Relaxed structures from a DFT study of the reaction O-H* + HfCp(NMe2)3 → O-Hf(C5H5)(NMe2)2* + HNMe2 (first ligand exchange) on amorphous Ta2O5 with 4.7 OH per nm²

They can include metastable forms, forms that only their symmetry keeps from distorting, and reference structures, such as a clean host or a free molecule. Many lattices were held, and may come from another functional. Learned potentials proposed many of the starting structures, and made any amorphous part.

A slab (9 C, 28 H, 1 Hf, 2 N, 66 O and 24 Ta atoms), relaxed in r2SCAN+rVV10 with the first 49 atoms held:
130
Lattice="11.1278 0 0 -0.443 11.4116 0 0 0 32.5" pbc="T T F"
H 3.724 9.519 6
H 2.882 7.387 6.176
O 2.842 9.295 6.318
O 2.924 6.495 6.567
H 0.595 9.244 6.573
H 1.854 0.684 7.546
O 0.745 9.534 7.479
H 6.773 5.905 7.679
O 9.882 7.999 7.74
O 7.698 6.181 7.752
O 4.599 10.291 7.785
O 2.536 0.328 8.125
O 4.84 5.154 8.054
Ta 2.679 9.712 8.248
Ta 3.183 6.081 8.387
O 7.596 0.341 8.471
O 9.711 10.951 8.577
H 5.228 4.593 8.747
O 1.61 5.16 8.701
O 10.525 2.332 8.774
O 10.202 5.142 8.752
Ta 9.133 6.652 8.841
O 3.209 7.957 8.753
Ta 5.841 0.005 9.033
O 1.934 2.64 8.963
Ta 10.502 9.309 9.037
O 4.866 1.625 9.154
Ta 9.224 1.087 9.33
Ta 0.371 3.85 9.551
O 7.918 2.576 9.663
O 1.227 9.525 9.707
Ta 3.028 1.444 9.814
O 8.508 8.423 9.819
O 3.427 10.754 9.916
O -0.254 7.551 10.129
O 3.652 5.793 10.381
O 8.093 5.995 10.474
O 5.946 4.169 10.618
O 5.814 10.594 10.649
Ta 7.89 4.029 10.814
O 9.86 3.814 10.904
O 9.649 0.663 11.041
O 5.704 8.032 10.97
O 10.435 9.963 11.014
O 1.763 1.004 11.234
O 3.557 2.826 11.165
O 1.224 3.877 11.188
Ta 7.494 7.897 11.373
O 2.809 8.551 11.393
Ta 4.318 4.611 11.559
Ta 0.804 8.412 11.57
Ta 4.371 9.518 11.558
Ta -0.224 11.399 12.226
O -0.046 2.024 12.534
O 1.315 6.804 12.511
O 7.713 9.352 12.491
O 3.792 11.158 12.507
O 7.998 3.5 12.588
Ta 1.944 2.718 12.708
O 10.251 8.062 12.735
O 1.007 9.991 12.713
O 5.351 5.541 12.882
Ta 10.027 3.563 12.977
O 2.906 4.609 12.962
O 9.971 5.404 12.97
O 7.707 6.773 12.993
O 4.822 8.944 13.337
O 3.575 2.271 13.64
O 9.697 11.103 13.697
O 1.609 0.887 13.779
O 0.767 3.901 13.843
Ta 3.463 0.363 14.06
Ta 1.743 5.801 14.127
Ta 9.64 6.97 14.075
O 6.541 11.158 14.082
Ta 6.495 5.925 14.319
Ta 8.203 10.155 14.26
O 2.973 7.155 14.643
O 9.362 3.078 14.741
O 8.654 8.426 14.934
O 2.879 10.031 14.95
O 0.117 6.576 14.965
Ta 4.117 8.604 15.072
O 6.247 4.234 15.213
O 8.321 5.605 15.158
O 5.663 7.214 15.274
O 4.795 0.758 15.418
Ta 7.961 3.677 15.838
O 2.307 4.974 15.816
Ta 6.553 0.19 15.907
H 2.001 4.095 16.056
O 7.944 10.766 16.067
O 7.287 1.952 16.256
O 5.361 9.684 16.253
H 4.535 6.024 17.112
O 3.61 8.228 17.082
H 3.08 7.455 17.303
H 7.85 7.476 17.253
O 8.466 4.182 17.604
H 9.317 8.405 17.638
H 7.625 9.856 17.604
O 5.864 11.321 17.93
C 8.355 8.052 18.024
H 5.588 5.049 18.123
C 4.9 5.909 18.13
H 8.723 3.548 18.28
Hf 5.118 9.094 18.294
N 7.52 9.216 18.408
H 6.358 0.657 18.528
N 5.582 7.09 18.631
H 4.046 5.613 18.773
H 8.532 7.413 18.888
H 3.645 0.155 18.999
H 2.034 9.158 18.996
H 9.196 10.152 19.324
C 2.923 9.424 19.55
C 8.147 9.917 19.542
C 3.538 10.698 19.548
H 6.994 5.887 19.641
H 7.615 10.846 19.746
C 6.28 6.701 19.839
H 6.839 7.529 20.278
C 3.692 8.558 20.355
H 8.115 9.287 20.434
C 4.685 10.616 20.37
H 3.493 7.51 20.535
H 5.812 0.01 20.599
H 5.582 6.333 20.615
C 4.786 9.297 20.861
H 5.553 8.925 21.526

A slab (9 C, 28 H, 1 Hf, 2 N, 66 O and 24 Ta atoms), relaxed in r2SCAN+rVV10 with the first 49 atoms held:
130
Lattice="11.1278 0 0 -0.443 11.4116 0 0 0 32.5" pbc="T T F"
H 3.724 9.519 6
H 2.882 7.387 6.176
O 2.842 9.295 6.318
O 2.924 6.495 6.567
H 0.595 9.244 6.573
H 1.854 0.684 7.546
O 0.745 9.534 7.479
H 6.773 5.905 7.679
O 9.882 7.999 7.74
O 7.698 6.181 7.752
O 4.599 10.291 7.785
O 2.536 0.328 8.125
O 4.84 5.154 8.054
Ta 2.679 9.712 8.248
Ta 3.183 6.081 8.387
O 7.596 0.341 8.471
O 9.711 10.951 8.577
H 5.228 4.593 8.747
O 1.61 5.16 8.701
O 10.525 2.332 8.774
O 10.202 5.142 8.752
Ta 9.133 6.652 8.841
O 3.209 7.957 8.753
Ta 5.841 0.005 9.033
O 1.934 2.64 8.963
Ta 10.502 9.309 9.037
O 4.866 1.625 9.154
Ta 9.224 1.087 9.33
Ta 0.371 3.85 9.551
O 7.918 2.576 9.663
O 1.227 9.525 9.707
Ta 3.028 1.444 9.814
O 8.508 8.423 9.819
O 3.427 10.754 9.916
O -0.254 7.551 10.129
O 3.652 5.793 10.381
O 8.093 5.995 10.474
O 5.946 4.169 10.618
O 5.814 10.594 10.649
Ta 7.89 4.029 10.814
O 9.86 3.814 10.904
O 9.649 0.663 11.041
O 5.704 8.032 10.97
O 10.435 9.963 11.014
O 1.763 1.004 11.234
O 3.557 2.826 11.165
O 1.224 3.877 11.188
Ta 7.494 7.897 11.373
O 2.809 8.551 11.393
Ta 4.317 4.61 11.556
Ta 0.811 8.405 11.57
Ta 4.369 9.526 11.561
Ta -0.213 11.396 12.223
O -0.054 2.022 12.542
O 1.332 6.779 12.491
O 7.731 9.348 12.49
O 3.8 11.19 12.5
O 7.991 3.492 12.584
Ta 1.93 2.73 12.708
O 1.017 9.987 12.705
O 10.288 8.06 12.773
O 2.896 4.625 12.935
O 5.356 5.535 12.885
Ta 10.02 3.564 12.982
O 9.943 5.412 12.958
O 7.71 6.783 13.004
O 4.81 8.97 13.343
O 3.558 2.328 13.691
O 9.718 11.099 13.702
O 1.63 0.893 13.759
O 0.751 3.92 13.816
Ta 3.493 0.404 14.06
Ta 1.748 5.812 14.123
Ta 9.647 6.953 14.087
O 6.572 11.162 14.083
Ta 6.49 5.939 14.32
Ta 8.224 10.152 14.262
O 2.854 7.298 14.641
O 9.352 3.117 14.745
O 8.664 8.416 14.939
O 0.119 6.496 14.999
O 2.892 10.107 14.987
Ta 4.089 8.639 15.079
O 6.242 4.234 15.202
O 8.306 5.63 15.183
O 5.61 7.214 15.255
O 4.847 0.802 15.4
H 3.104 4.1 15.59
O 2.578 4.906 15.634
Ta 6.579 0.188 15.913
Ta 7.94 3.674 15.856
O 7.973 10.762 16.068
O 7.307 1.951 16.296
O 5.373 9.708 16.26
H 4.581 6.05 17.119
O 3.642 8.249 17.098
H 3.112 7.482 17.335
H 7.918 7.521 17.251
O 8.406 4.209 17.621
H 7.671 9.881 17.61
H 9.381 8.446 17.662
H 8.652 5.124 17.795
O 5.899 11.329 17.937
C 8.415 8.088 18.036
C 4.932 5.937 18.142
H 5.591 5.055 18.156
Hf 5.16 9.117 18.301
N 7.572 9.243 18.418
H 6.509 0.653 18.532
N 5.649 7.106 18.624
H 4.064 5.678 18.783
H 8.586 7.449 18.904
H 3.663 0.139 19.013
H 2.078 9.129 19.029
H 9.239 10.212 19.319
C 8.198 9.952 19.548
C 2.97 9.406 19.573
C 3.57 10.687 19.561
H 7.035 5.88 19.653
C 6.339 6.715 19.836
H 7.652 10.869 19.764
H 6.912 7.536 20.27
C 3.757 8.551 20.372
H 8.188 9.317 20.438
C 4.725 10.621 20.373
H 5.842 0.026 20.593
H 5.636 6.364 20.616
H 3.573 7.502 20.557
C 4.848 9.304 20.866
H 5.625 8.944 21.525

A slab (9 C, 28 H, 1 Hf, 2 N, 66 O and 24 Ta atoms), relaxed in r2SCAN+rVV10 with the first 49 atoms held:
130
Lattice="11.1278 0 0 -0.443 11.4116 0 0 0 32.5" pbc="T T F"
H 3.724 9.519 6
H 2.882 7.387 6.176
O 2.842 9.295 6.318
O 2.924 6.495 6.567
H 0.595 9.244 6.573
H 1.854 0.684 7.546
O 0.745 9.534 7.479
H 6.773 5.905 7.679
O 9.882 7.999 7.74
O 7.698 6.181 7.752
O 4.599 10.292 7.785
O 2.536 0.328 8.125
O 4.84 5.154 8.054
Ta 2.679 9.712 8.248
Ta 3.183 6.081 8.387
O 7.596 0.341 8.471
O 9.711 10.951 8.577
H 5.228 4.592 8.747
O 1.61 5.16 8.701
O 10.525 2.332 8.774
O 10.202 5.142 8.752
Ta 9.133 6.652 8.841
O 3.209 7.957 8.753
Ta 5.841 0.005 9.033
O 1.934 2.64 8.963
Ta 10.502 9.309 9.037
O 4.866 1.625 9.154
Ta 9.224 1.087 9.33
Ta 0.372 3.85 9.551
O 7.918 2.576 9.663
O 1.227 9.526 9.707
Ta 3.028 1.444 9.814
O 8.508 8.423 9.819
O 3.427 10.754 9.916
O -0.254 7.551 10.128
O 3.652 5.792 10.381
O 8.093 5.994 10.474
O 5.946 4.169 10.618
O 5.814 10.594 10.649
Ta 7.89 4.029 10.814
O 9.86 3.814 10.904
O 9.649 0.663 11.041
O 5.704 8.032 10.97
O 10.435 9.963 11.014
O 1.763 1.004 11.234
O 3.557 2.826 11.165
O 1.224 3.877 11.188
Ta 7.494 7.897 11.373
O 2.809 8.551 11.393
Ta 0.81 8.42 11.546
Ta 4.324 4.613 11.555
Ta 4.38 9.518 11.61
Ta -0.217 11.393 12.226
O 1.227 6.753 12.404
O 7.701 9.381 12.501
O 3.796 11.199 12.53
O -0.033 2.016 12.564
O 8.015 3.506 12.59
Ta 1.965 2.703 12.709
O 10.203 8.084 12.699
O 0.973 9.967 12.742
O 2.914 4.591 12.946
O 5.369 5.522 12.881
Ta 10.049 3.582 12.961
O 9.981 5.42 12.991
O 7.706 6.797 12.994
O 4.846 8.976 13.345
O 3.583 2.288 13.674
O 9.659 11.113 13.686
O 1.643 0.86 13.762
O 0.796 3.901 13.85
Ta 1.72 5.814 14.023
Ta 3.496 0.377 14.104
Ta 9.639 7.013 14.068
O 3.038 7.139 14.247
Ta 8.163 10.159 14.231
Ta 6.495 5.933 14.321
O 6.58 11.195 14.257
O 9.412 3.134 14.737
O 0.141 6.664 14.918
O 2.898 10.035 14.943
O 8.649 8.465 14.961
Ta 4.019 8.505 15.11
O 6.289 4.254 15.236
O 8.339 5.662 15.167
O 5.651 7.208 15.269
O 4.782 0.802 15.534
H 10.958 1.084 15.544
Ta 8.018 3.726 15.847
O 2.341 5.244 15.813
H 0.66 10.144 15.868
Ta 6.5 0.285 16.092
O 7.382 2.001 16.244
H 2.005 4.443 16.228
O 5.358 9.689 16.188
O 8.056 10.792 16.195
C 0.189 0.679 16.479
C 0.411 10.851 16.65
H 3.039 6.931 16.818
O 3.367 7.849 16.8
H 5.352 9.432 17.119
H 10.275 6.847 17.273
H 7.933 7.497 17.253
O 8.612 4.2 17.593
C 0.051 1.282 17.753
H 8.875 5.101 17.813
Hf 9.335 10.637 17.761
H 0.375 7.956 17.858
O 6.416 0.047 17.972
H 10.697 2.23 17.955
C 0.694 10.699 18.033
C 10.497 7.587 18.058
C 8.169 8.129 18.121
N 9.527 8.656 18.051
H 7.421 8.939 18.127
H 1.211 9.863 18.483
H 6.757 11.298 18.587
C 0.639 0.421 18.714
H 8.552 1.916 18.83
H 10.505 7.06 19.027
H 8.006 7.554 19.047
N 8.246 11.298 19.423
C 8.569 1.31 19.738
H 0.685 0.597 19.78
H 7.629 1.509 20.272
H 9.397 1.657 20.374
H 8.241 9.446 20.44
C 8.122 10.511 20.645
H 7.139 10.664 21.114
H 8.886 10.797 21.384

A slab (9 C, 28 H, 1 Hf, 2 N, 66 O and 24 Ta atoms), relaxed in r2SCAN+rVV10 with the first 49 atoms held:
130
Lattice="11.1278 0 0 -0.443 11.4116 0 0 0 32.5" pbc="T T F"
H 3.724 9.519 6
H 2.882 7.387 6.176
O 2.842 9.295 6.318
O 2.924 6.495 6.567
H 0.595 9.244 6.573
H 1.854 0.684 7.546
O 0.745 9.534 7.479
H 6.773 5.905 7.679
O 9.882 7.999 7.74
O 7.698 6.181 7.752
O 4.599 10.291 7.785
O 2.536 0.328 8.125
O 4.84 5.154 8.054
Ta 2.679 9.712 8.248
Ta 3.183 6.081 8.387
O 7.596 0.341 8.471
O 9.711 10.951 8.577
H 5.228 4.593 8.747
O 1.61 5.16 8.701
O 10.525 2.332 8.774
O 10.202 5.142 8.752
Ta 9.133 6.652 8.841
O 3.209 7.957 8.753
Ta 5.841 0.005 9.033
O 1.934 2.64 8.963
Ta 10.502 9.309 9.037
O 4.866 1.625 9.154
Ta 9.224 1.087 9.33
Ta 0.371 3.85 9.551
O 7.918 2.576 9.663
O 1.227 9.525 9.707
Ta 3.028 1.444 9.814
O 8.508 8.423 9.819
O 3.427 10.754 9.916
O -0.254 7.551 10.129
O 3.652 5.793 10.381
O 8.093 5.995 10.474
O 5.946 4.169 10.618
O 5.814 10.594 10.649
Ta 7.89 4.029 10.814
O 9.86 3.814 10.904
O 9.649 0.663 11.041
O 5.704 8.032 10.97
O 10.435 9.963 11.014
O 1.763 1.004 11.234
O 3.557 2.826 11.165
O 1.224 3.877 11.188
Ta 7.494 7.897 11.373
O 2.809 8.551 11.393
Ta 4.324 4.607 11.549
Ta 0.817 8.422 11.543
Ta 4.376 9.524 11.609
Ta -0.208 11.401 12.219
O 1.23 6.731 12.373
O 7.711 9.406 12.477
O 3.764 11.223 12.507
O -0.054 2.026 12.56
O 7.999 3.511 12.594
Ta 1.938 2.718 12.714
O 10.233 8.099 12.731
O 1 9.983 12.72
O 5.374 5.509 12.886
Ta 10.028 3.583 12.996
O 2.922 4.6 12.956
O 9.96 5.432 12.979
O 7.707 6.832 12.995
O 4.832 9.033 13.348
O 3.55 2.304 13.717
O 9.701 11.106 13.703
O 1.621 0.874 13.759
O 0.781 3.927 13.816
Ta 1.737 5.841 14.009
Ta 3.472 0.381 14.085
Ta 9.668 7 14.08
O 2.997 7.254 14.181
Ta 8.199 10.148 14.176
Ta 6.484 5.97 14.319
O 6.704 11.296 14.263
O 9.41 3.193 14.777
O 0.171 6.623 14.94
O 8.679 8.471 14.972
O 2.871 10.091 15.028
O 8.325 5.696 15.125
Ta 3.979 8.554 15.13
O 5.652 7.278 15.241
O 6.25 4.349 15.333
O 4.821 0.794 15.472
O 2.462 5.196 15.737
H 3.105 4.481 15.791
Ta 8.004 3.798 15.897
Ta 6.525 0.342 16.084
O 7.342 2.039 16.246
O 5.379 9.706 16.179
O 7.983 10.72 16.196
H 5.992 9.11 16.635
H 3.013 6.844 16.704
O 3.375 7.75 16.761
H 7.968 7.481 16.918
H 8.321 10.222 16.947
O 8.466 4.34 17.59
H 5.574 6.587 17.771
C 7.629 7.453 17.945
O 6.367 0.167 18.001
C 6.377 6.952 18.4
H 5.548 10.811 18.44
H 5.651 4.038 18.609
C 8.369 7.865 19.076
H 9.378 8.255 19.062
H 5.823 2.418 19.288
Hf 8.056 5.332 19.304
C 5.778 3.485 19.551
H 0.192 4.062 19.621
H 9.716 3.323 19.742
C 6.347 7.069 19.812
H 4.87 3.659 20.151
C 10.399 4.038 20.22
C 7.582 7.621 20.231
N 6.979 3.91 20.251
N 9.792 5.363 20.319
H 0.481 6.437 20.373
H 5.528 6.775 20.454
C 10.686 6.299 20.958
H 10.212 7.273 21.078
H 10.642 3.637 21.215
H 7.216 2.124 21.347
H 7.871 7.817 21.254
C 7.156 3.213 21.502
H 8.074 3.541 21.995
H -0.144 5.942 21.956
H 6.316 3.396 22.192
